Relaxed structures: WSi2 on InAlAs2(001)

The contact is strained to fit the semiconductor's face, in one or more orientations, and the learned potential PET-MAD chose the terminations. DFT then relaxed each cell, with the semiconductor's middle held.

A periodic cell with two interfaces (Al16As37In20Si49W25), relaxed in r2SCAN:
147
Lattice="-8.3112 0 0 -4.1556 -8.3112 0 -0.6934 2.0641 42.1289" pbc="T T T"
As -6.233 -4.156 0
As -2.078 -4.156 0
As -6.233 0 0
As -2.078 0 0
In -10.389 -6.233 1.603
In -6.233 -6.233 1.603
In -6.233 -2.078 1.603
In -2.078 -2.078 1.603
As -8.311 -6.233 3.206
As -4.156 -6.233 3.206
As -8.311 -2.078 3.206
As -4.156 -2.078 3.206
Al -8.311 -4.156 4.554
Al -4.156 -4.156 4.554
Al -8.311 0 4.554
Al -4.156 0 4.554
As -10.389 -4.174 5.907
As -6.234 -4.141 5.908
As -6.232 -0.003 5.907
As -2.08 -0.002 5.889
In -10.386 -6.25 7.529
In -6.242 -6.235 7.482
In -6.231 -2.067 7.53
In -2.087 -2.082 7.481
As -8.29 -6.252 9.116
As -4.183 -6.254 9.094
As -8.34 -2.066 9.094
As -4.133 -2.07 9.117
Al -4.172 -4.173 10.426
Al -8.329 -4.149 10.425
Al -8.352 -0.005 10.472
Al -4.109 -0.006 10.505
As -10.407 -4.216 11.772
As -6.252 -4.111 11.769
As -6.247 -0.01 11.758
As -2.05 -0.007 11.958
In -10.298 -6.288 13.411
In -6.144 -2.043 13.411
In -6.184 -6.103 13.493
In -2.026 -2.222 13.493
As -8.26 -0.007 15.156
Si -8.275 -6.666 15.266
Si -4.111 -5.007 15.318
Si -8.266 -3.32 15.315
Si -4.118 -1.663 15.268
W -10.724 -6.654 16.249
W -6.541 -5.021 16.234
W -2.385 -3.31 16.236
W -6.567 -1.674 16.248
W -2.401 -0.009 16.246
Si -4.783 -6.66 17.149
Si -8.949 -4.998 17.108
Si -4.793 -3.329 17.11
Si -8.939 -1.666 17.149
Si -4.8 -0.007 17.129
Si -7.172 -6.656 18.106
Si -11.327 -4.997 18.118
Si -7.172 -3.332 18.117
Si -3.017 -1.675 18.107
Si -7.171 -0.009 18.134
W -9.557 -6.653 19.133
W -5.411 -4.996 19.134
W -9.566 -3.333 19.135
W -5.402 -1.676 19.133
W -1.256 -0.008 19.136
Si -11.953 -6.656 20.098
Si -7.8 -4.994 20.093
Si -3.644 -3.335 20.093
Si -7.798 -1.671 20.096
Si -3.644 -0.008 20.098
Si -6.004 -6.653 21.07
Si -10.159 -4.996 21.07
Si -6.005 -3.334 21.07
Si -1.849 -1.677 21.069
Si -6.004 -0.009 21.07
W -8.39 -6.658 22.061
W -4.233 -4.994 22.059
W -8.389 -3.333 22.058
W -4.234 -1.67 22.059
W -8.391 -0.008 22.058
Si -10.774 -6.654 23.058
Si -6.62 -4.996 23.054
Si -10.776 -3.33 23.052
Si -6.619 -1.672 23.055
Si -2.465 -0.007 23.057
Si -4.824 -6.651 24.026
Si -8.98 -4.993 24.029
Si -4.826 -3.333 24.028
Si -8.98 -1.674 24.024
Si -4.825 -0.007 24.023
W -7.217 -6.655 24.988
W -11.371 -4.991 24.985
W -7.216 -3.332 24.984
W -3.06 -1.672 24.988
W -7.216 -0.007 24.985
Si -9.6 -6.654 26.019
Si -5.46 -4.986 26.003
Si -9.616 -3.337 25.998
Si -5.446 -1.667 26.015
Si -1.303 -0.005 25.985
Si -12.002 -6.618 26.986
Si -7.83 -4.987 27.042
Si -3.676 -3.345 27.035
Si -7.847 -1.712 26.986
Si -3.679 -0.009 27.014
W -6.081 -6.655 27.891
W -10.226 -5.028 27.899
W -6.068 -3.294 27.9
W -10.238 -1.674 27.892
W -6.09 -0.006 27.852
Si -8.53 -0.009 28.713
Si -8.599 -6.673 28.853
Si -4.437 -5.017 28.856
Si -8.597 -3.312 28.856
Si -4.438 -1.654 28.851
As -11.091 -5.628 30.336
As -6.945 -2.692 30.335
As -6.907 -6.49 30.384
As -2.746 -1.832 30.389
In -6.999 -0.006 31.218
In -6.935 -4.491 32.117
In -11.09 -3.83 32.118
In -2.799 -0.005 32.232
As -8.795 -0.01 33.396
As -5.117 -0.009 33.373
As -9.01 -4.167 33.653
As -4.854 -4.165 33.652
Al -9.07 -6.311 34.869
Al -4.798 -6.304 34.878
Al -8.955 -2.028 34.878
Al -4.916 -2.021 34.867
As -6.934 -6.275 36.183
As -2.78 -2.062 36.182
As -11.086 -6.258 36.27
As -6.932 -2.079 36.27
In -11.082 -4.169 37.831
In -6.927 -4.169 37.831
In -6.927 -0.014 37.831
In -2.771 -0.014 37.831
As -9.005 -4.169 39.434
As -4.849 -4.169 39.434
As -9.005 -0.014 39.434
As -4.849 -0.014 39.434
Al -9.005 -6.247 40.781
Al -4.849 -6.247 40.781
Al -9.005 -2.092 40.781
Al -4.849 -2.092 40.781

A periodic cell with two interfaces (Al24As54In30Si63W32), relaxed in r2SCAN:
203
Lattice="8.3112 0 0 0 12.4669 0 -2.3015 -3.1581 39.2711" pbc="T T T"
As 2.078 0 0
As 6.233 0 0
As 2.078 4.156 0
As 6.233 4.156 0
As 2.078 8.311 0
As 6.233 8.311 0
In 2.078 2.078 1.603
In 6.233 2.078 1.603
In 2.078 6.233 1.603
In 6.233 6.233 1.603
In 2.078 10.389 1.603
In 6.233 10.389 1.603
As 0 2.078 3.206
As 4.156 2.078 3.206
As 0 6.233 3.206
As 4.156 6.233 3.206
As 0 10.389 3.206
As 4.156 10.389 3.206
Al 0 0 4.554
Al 4.156 0 4.554
Al 0 4.156 4.554
Al 4.156 4.156 4.554
Al 0 8.311 4.554
Al 4.156 8.311 4.554
As 2.078 -0.003 5.901
As 6.234 -0.004 5.902
As 6.234 4.142 5.9
As 2.078 4.162 5.902
As 2.078 8.298 5.901
As 6.234 8.319 5.9
In 2.079 2.082 7.495
In 6.235 2.066 7.514
In 2.08 6.229 7.524
In 6.237 6.23 7.482
In 2.08 10.377 7.493
In 6.235 10.393 7.516
As 0.01 2.079 9.102
As 4.148 2.068 9.104
As -0.017 6.227 9.101
As 4.179 6.227 9.096
As 0.012 10.375 9.101
As 4.147 10.385 9.104
Al 0.035 -0.007 10.436
Al 4.185 4.149 10.448
Al 4.183 8.304 10.45
Al 4.13 -0.008 10.461
Al -0.011 4.155 10.463
Al -0.008 8.298 10.462
As 6.254 -0.011 11.739
As 2.096 4.151 11.77
As 2.095 8.301 11.777
As 2.063 -0.009 11.886
As 6.232 4.164 11.859
As 6.234 8.283 11.851
In 6.163 2.013 13.409
In 2.023 6.222 13.391
In 6.165 10.427 13.404
In 1.959 2.129 13.48
In 1.95 10.326 13.491
In 6.026 6.225 13.581
Si 4.12 1.525 15.229
Si -0.028 6.197 15.218
Si 4.12 10.876 15.227
Si -0.015 -0.034 15.278
Si -0.039 3.073 15.264
Si 4.128 4.654 15.285
Si 4.126 7.743 15.283
Si -0.039 9.326 15.264
W 2.369 -0.034 16.255
W 6.539 1.53 16.268
W 2.379 3.073 16.264
W 6.529 4.648 16.259
W 2.385 6.198 16.275
W 6.53 7.751 16.257
W 2.379 9.325 16.262
W 6.539 10.867 16.266
Si 0.611 7.753 17.149
Si 4.763 9.323 17.146
Si 4.767 -0.035 17.152
Si 0.602 1.526 17.163
Si 4.762 3.075 17.151
Si 0.611 4.644 17.152
Si 4.755 6.2 17.176
Si 0.602 10.874 17.162
Si 7.147 -0.034 18.197
Si 2.986 1.521 18.183
Si 7.144 3.084 18.191
Si 2.989 4.639 18.199
Si 7.142 6.198 18.179
Si 2.991 7.76 18.197
Si 7.145 9.314 18.189
Si 2.987 10.876 18.18
W 1.206 -0.037 19.226
W 5.358 1.524 19.218
W 1.204 3.081 19.221
W 5.362 4.642 19.223
W 1.201 6.202 19.219
W 5.364 7.757 19.219
W 1.208 9.318 19.222
W 5.36 10.873 19.214
Si -0.582 -1.597 20.214
Si 3.571 -0.035 20.212
Si -0.585 1.521 20.216
Si 3.568 3.081 20.217
Si -0.584 4.644 20.215
Si 3.57 6.2 20.216
Si -0.581 7.761 20.212
Si 3.573 9.317 20.21
Si 1.787 -1.596 21.211
Si 5.938 -0.037 21.206
Si 1.778 1.521 21.207
Si 5.936 3.082 21.206
Si 1.778 4.644 21.205
Si 5.938 6.202 21.207
Si 1.787 7.761 21.21
Si 5.943 9.316 21.2
W 4.157 -1.6 22.208
W -0.005 -0.045 22.226
W 4.152 1.518 22.207
W -0.008 3.083 22.208
W 4.151 4.646 22.209
W -0.004 6.21 22.223
W 4.157 7.765 22.209
W 0.002 9.316 22.215
Si 6.531 -1.599 23.221
Si 2.368 -0.05 23.226
Si 6.519 1.521 23.237
Si 2.364 3.082 23.214
Si 6.519 4.643 23.236
Si 2.368 6.215 23.227
Si 6.531 7.764 23.22
Si 2.361 9.316 23.278
Si 0.602 1.486 24.243
Si 0.602 4.678 24.243
Si 4.774 9.315 24.229
Si 0.604 -1.623 24.307
Si 4.754 -0.037 24.265
Si 4.746 3.083 24.265
Si 4.754 6.202 24.265
Si 0.604 7.788 24.306
W 2.983 1.513 25.149
W -1.17 3.082 25.127
W 2.983 4.652 25.149
W 3.003 -1.612 25.181
W -1.182 -0.031 25.183
W -1.182 6.196 25.182
W 3.003 7.777 25.18
W -1.193 9.316 25.205
Si 5.398 -1.606 26.139
Si 1.262 3.083 26.066
Si 5.398 7.77 26.139
Si 1.321 -0.017 26.164
Si 5.461 1.524 26.158
Si 5.461 4.641 26.158
Si 1.321 6.181 26.163
As 2.321 9.315 27.202
As -0.104 9.314 27.536
As -0.358 5.696 27.65
As -0.358 0.467 27.651
As 3.788 1.215 27.69
As 3.788 4.95 27.69
In -0.189 3.081 28.578
In 3.914 -1.259 28.675
In 3.916 7.424 28.675
In -0.23 -1.361 29.468
In 3.907 3.082 29.458
In -0.23 7.522 29.469
As 1.623 3.079 30.642
As 6.212 3.078 30.59
As 2.029 -1.112 30.676
As 5.806 -1.144 30.656
As 2.029 7.269 30.675
As 5.807 7.3 30.657
Al 1.811 0.99 31.996
Al 5.991 1.003 31.968
Al 1.811 5.166 31.996
Al 5.991 5.153 31.968
Al 1.893 9.311 32.056
Al 5.926 9.311 32.075
As 3.913 1.021 33.34
As 3.912 5.131 33.34
As -0.239 9.309 33.348
As -0.257 0.971 33.359
As -0.257 5.181 33.359
As 3.908 9.309 33.448
In -0.224 -1.08 34.973
In 3.932 -1.08 34.973
In -0.224 3.075 34.973
In 3.932 3.075 34.973
In -0.224 7.231 34.973
In 3.932 7.231 34.973
As 1.854 -1.08 36.576
As 6.01 -1.08 36.576
As 1.854 3.075 36.576
As 6.01 3.075 36.576
As 1.854 7.231 36.576
As 6.01 7.231 36.576
Al 1.854 0.997 37.923
Al 6.01 0.997 37.923
Al 1.854 5.153 37.923
Al 6.01 5.153 37.923
Al 1.854 9.309 37.923
Al 6.01 9.309 37.923
